Relaxed surfaces of ZrScCu2As3 (R3m)

Miller indices refer to the conventional cell with roughly a = 3.9 Å, c = 28.3 Å. A slab's termination, or an adsorbate's site, needn't be the most stable one. Unless it was free, the lattice is the bulk crystal's, which may come from another functional.

A (0001) slab (3 As, 2 Cu, 1 Sc and 1 Zr atoms), relaxed in r2SCAN with the first 4 atoms held:
7
Lattice="3.9273 0 0 -1.9637 3.4012 0 0 0 22.745" pbc="T T F"
Cu 0 0 6.622
As 1.964 1.134 6.866
Sc 0 2.267 8.468
As 0 0 10.106
Zr 1.964 1.134 11.678
As 0 2.267 13.392
Cu 0 0 13.462

A (0001) slab with OH added as an adsorbate (9 As, 6 Cu, 1 H, 1 O, 3 Sc and 3 Zr atoms), relaxed in r2SCAN with the first 12 atoms held:
23
Lattice="0 6.8024 0 -5.891 3.4012 0 0 0 22.745" pbc="T T F"
Cu 0 0 6.622
Cu -1.964 3.401 6.622
Cu -3.927 6.802 6.622
As -1.964 1.134 6.866
As -3.927 4.535 6.866
As 0 4.535 6.866
Sc -3.927 2.267 8.468
Sc 0 2.267 8.468
Sc -1.964 5.669 8.468
As 0 0 10.106
As -1.964 3.401 10.106
As -3.927 6.802 10.106
Zr -3.958 4.518 11.718
Zr -0.001 4.57 11.72
Zr -1.933 7.918 11.72
As -0.003 2.235 13.317
As -3.945 2.278 13.287
As -1.938 5.687 13.315
Cu -1.963 3.405 13.535
Cu -3.931 6.8 13.535
Cu -5.887 3.401 14.05
O -5.67 10.056 15.868
H -0.455 0.333 16.355

A (0001) slab with OH added as an adsorbate (9 As, 6 Cu, 1 H, 1 O, 3 Sc and 3 Zr atoms), relaxed in r2SCAN with the first 12 atoms held:
23
Lattice="0 6.8024 0 -5.891 3.4012 0 0 0 22.745" pbc="T T F"
Cu 0 0 6.775
As -3.927 2.267 6.841
As 0 2.267 6.841
Cu -1.964 3.401 6.775
As -1.964 5.669 6.841
Cu -3.927 6.802 6.775
Zr -1.964 1.134 8.551
Zr -3.927 4.535 8.551
Zr 0 4.535 8.551
As 0 0 10.139
As -1.964 3.401 10.139
As -3.927 6.802 10.139
Sc -3.918 2.313 11.694
Sc -1.967 5.706 11.707
Sc -0.013 2.105 11.766
As -0.001 4.613 13.295
Cu -3.977 6.798 13.324
Cu -1.926 3.405 13.392
As -3.907 4.522 13.37
As -2.005 7.928 13.388
Cu -0.013 0.17 13.903
O -5.889 8.695 15.111
H -4.999 8.541 15.458

A (0001) slab with OH added as an adsorbate (9 As, 6 Cu, 1 H, 1 O, 3 Sc and 3 Zr atoms), relaxed in r2SCAN with the first 12 atoms held:
23
Lattice="0 6.8024 0 -5.891 3.4012 0 0 0 22.745" pbc="T T F"
Cu 0 0 6.775
As -3.927 2.267 6.841
As 0 2.267 6.841
Cu -1.964 3.401 6.775
As -1.964 5.669 6.841
Cu -3.927 6.802 6.775
Zr -1.964 1.134 8.551
Zr -3.927 4.535 8.551
Zr 0 4.535 8.551
As 0 0 10.139
As -1.964 3.401 10.139
As -3.927 6.802 10.139
Sc -0.029 2.276 11.705
Sc -1.929 5.701 11.702
Sc -3.944 9.025 11.7
Cu -1.974 3.402 13.195
Cu -5.885 3.407 13.314
Cu -3.934 6.799 13.257
As -0.009 4.534 13.421
As -1.968 7.937 13.419
As -3.918 4.536 13.531
O -3.89 4.56 15.35
H -3.034 4.907 15.632

A (0001) slab (9 As, 6 Cu, 3 Sc and 3 Zr atoms), relaxed in r2SCAN with the first 12 atoms held:
21
Lattice="0 6.8024 0 -5.891 3.4012 0 0 0 22.745" pbc="T T F"
Cu 0 0 6.622
Cu -1.964 3.401 6.622
Cu -3.927 6.802 6.622
As -1.964 1.134 6.866
As -3.927 4.535 6.866
As 0 4.535 6.866
Sc -3.927 2.267 8.468
Sc 0 2.267 8.468
Sc -1.964 5.669 8.468
As 0 0 10.106
As -1.964 3.401 10.106
As -3.927 6.802 10.106
Zr -1.963 1.133 11.677
Zr -3.928 4.535 11.677
Zr -0.001 4.536 11.677
As -3.928 2.268 13.391
As 0 2.267 13.391
As -1.964 5.669 13.393
Cu 0 0 13.462
Cu -1.964 3.401 13.456
Cu -3.928 6.803 13.456
